Relaxed structures: CdSe0.3125Te0.6875/In0.75Al0.25As0.375Sb0.625 on CdSe0.6875Te0.3125(110)

Each layer is strained to the substrate's lattice, and an alloy is one quasirandom cell.

Bulk In0.75Al0.25As0.375Sb0.625, strained in its (110) plane (4 Al, 6 As, 12 In and 10 Sb atoms), relaxed in r2SCAN+rVV10:
32
Lattice="8.8303 0 0 0 12.488 0 0 0 8.8754" pbc="T T T"
In 0.036 0.159 1.137
As 2.191 4.513 1.249
As 6.653 4.618 1.159
In 4.392 6.017 1.17
In 0.041 6.128 1.234
Sb 2.26 10.969 1.234
Sb 6.56 11.09 1.161
Al 4.37 0.084 1.264
Al 2.216 2.998 3.224
In 6.599 3.009 3.248
As 4.306 1.551 3.29
As 0.099 1.693 3.291
Sb 4.334 7.839 3.294
As 0.098 7.862 3.277
Al 2.108 9.318 3.309
In 6.719 9.336 3.312
Al 4.368 0.114 5.373
Sb 2.185 4.511 5.428
In 0.053 6.311 5.415
Sb 2.254 10.968 5.418
In 0.038 0.212 5.511
Sb 6.661 4.628 5.518
In 4.383 6.192 5.517
Sb 6.565 11.092 5.49
Sb 4.398 1.424 7.782
As 0.012 1.59 7.793
Sb 4.406 7.718 7.822
Sb 0.005 7.781 7.803
In 2.237 9.449 7.776
In 6.588 9.457 7.776
In 2.147 3.107 7.866
In 6.683 3.094 7.865

A superlattice of the two layers (8 Al, 12 As, 32 Cd, 24 In, 20 Sb, 10 Se and 22 Te atoms), relaxed in r2SCAN:
128
Lattice="8.8303 0 0 0 12.488 0 0 0 36.3089" pbc="T T T"
Cd 4.427 0.032 1.05
Cd 8.811 6.074 1.032
Se 2.198 4.556 1.141
Cd 8.821 0.177 1.173
Se 6.63 4.519 1.202
Cd 4.431 6.086 1.255
Te 2.176 10.879 1.296
Te 6.66 10.862 1.265
Te 4.436 1.526 3.433
Cd 2.115 3.071 3.366
Te 8.813 7.541 3.44
Se 8.804 1.539 3.471
Cd 6.707 3.152 3.515
Se 4.433 7.55 3.5
Cd 2.295 9.114 3.506
Cd 6.534 9.154 3.494
Cd 0.008 0.063 5.685
Cd 4.5 6.142 5.74
Cd 4.405 0.009 5.792
Te 2.217 4.532 5.768
Se 6.61 4.542 5.795
Cd 8.742 6.088 5.819
Te 2.196 10.794 5.761
Te 6.632 10.812 5.757
Te 8.812 1.504 8.128
Cd 6.627 3.249 8.137
Cd 2.208 9.288 8.125
Cd 6.625 9.315 8.121
Te 4.436 1.519 8.157
Cd 2.206 3.18 8.234
Te 4.43 7.587 8.153
Te 8.818 7.594 8.163
Cd 8.825 0.045 10.541
Se 6.616 4.547 10.479
Se 2.217 4.572 10.491
Cd 8.819 6.019 10.479
Cd 4.43 6.064 10.53
Te 2.198 10.801 10.484
Te 6.639 10.803 10.478
Cd 4.425 12.471 10.492
Se 8.81 1.54 12.731
Cd 2.127 3.074 12.681
Se 4.43 7.576 12.72
Cd 6.527 9.182 12.743
Te 4.437 1.516 12.835
Cd 6.704 3.152 12.755
Te 8.818 7.582 12.8
Cd 2.307 9.157 12.757
Cd 0.003 0.033 14.925
Cd 4.507 6.13 14.936
Se 6.611 4.528 15.046
Te 2.204 10.793 15.036
Te 6.629 10.793 15.033
Te 2.223 4.529 15.087
Cd 8.74 6.083 15.16
Cd 4.415 12.483 15.205
Te 8.815 1.561 17.317
Te 4.429 7.604 17.342
Cd 6.626 3.33 17.445
Te 8.821 7.657 17.494
Cd 2.233 9.376 17.462
Cd 6.599 9.408 17.482
Te 4.425 1.515 17.614
Cd 2.202 3.254 17.598
Sb 6.532 11.125 19.634
As 6.647 4.713 19.674
Sb 2.291 10.99 19.703
In 0.035 0.121 19.791
As 2.201 4.602 19.837
In 4.397 6.084 19.772
Al 4.373 0.128 19.902
In 0.038 6.152 19.915
As 0.1 1.778 21.842
Al 2.222 3.087 21.787
In 6.598 3.101 21.759
As 0.097 7.988 21.841
Sb 4.332 7.965 21.831
Al 2.11 9.444 21.842
In 6.716 9.462 21.843
As 4.307 1.638 21.869
Al 4.37 0.204 23.937
Sb 2.18 4.601 23.986
Sb 6.664 4.713 24.044
In 4.383 6.278 24.038
In 0.05 6.406 23.957
Sb 2.254 11.065 23.971
Sb 6.564 11.185 24.046
In 0.036 0.307 24.076
Sb 4.397 1.526 26.317
Sb 0.001 7.876 26.337
In 2.238 9.535 26.325
In 6.579 9.543 26.326
As 0.01 1.689 26.356
In 2.147 3.205 26.423
In 6.68 3.194 26.407
Sb 4.403 7.797 26.361
In 0.032 0.247 28.573
As 6.65 4.716 28.584
In 4.393 6.124 28.616
In 0.037 6.224 28.633
Sb 6.554 11.176 28.589
Al 4.373 0.179 28.65
As 2.191 4.618 28.671
Sb 2.266 11.064 28.657
As 4.308 1.656 30.649
Al 2.215 3.095 30.633
As 0.098 1.786 30.73
In 6.602 3.119 30.687
As 0.098 7.975 30.655
Al 2.111 9.417 30.736
Sb 4.332 7.926 30.765
In 6.714 9.437 30.757
Al 4.364 0.218 32.7
Sb 2.18 4.626 32.822
In 0.062 6.432 32.781
Sb 2.257 11.068 32.849
Sb 6.56 11.204 32.931
In 0.043 0.316 32.962
Sb 6.667 4.762 32.953
In 4.372 6.311 33.031
Sb 4.404 1.519 35.039
In 6.599 9.455 35.126
In 2.132 3.121 35.188
In 6.698 3.107 35.216
Sb 0.004 7.817 35.188
In 2.223 9.466 35.159
As 0.009 1.611 35.289
Sb 4.405 7.785 35.381
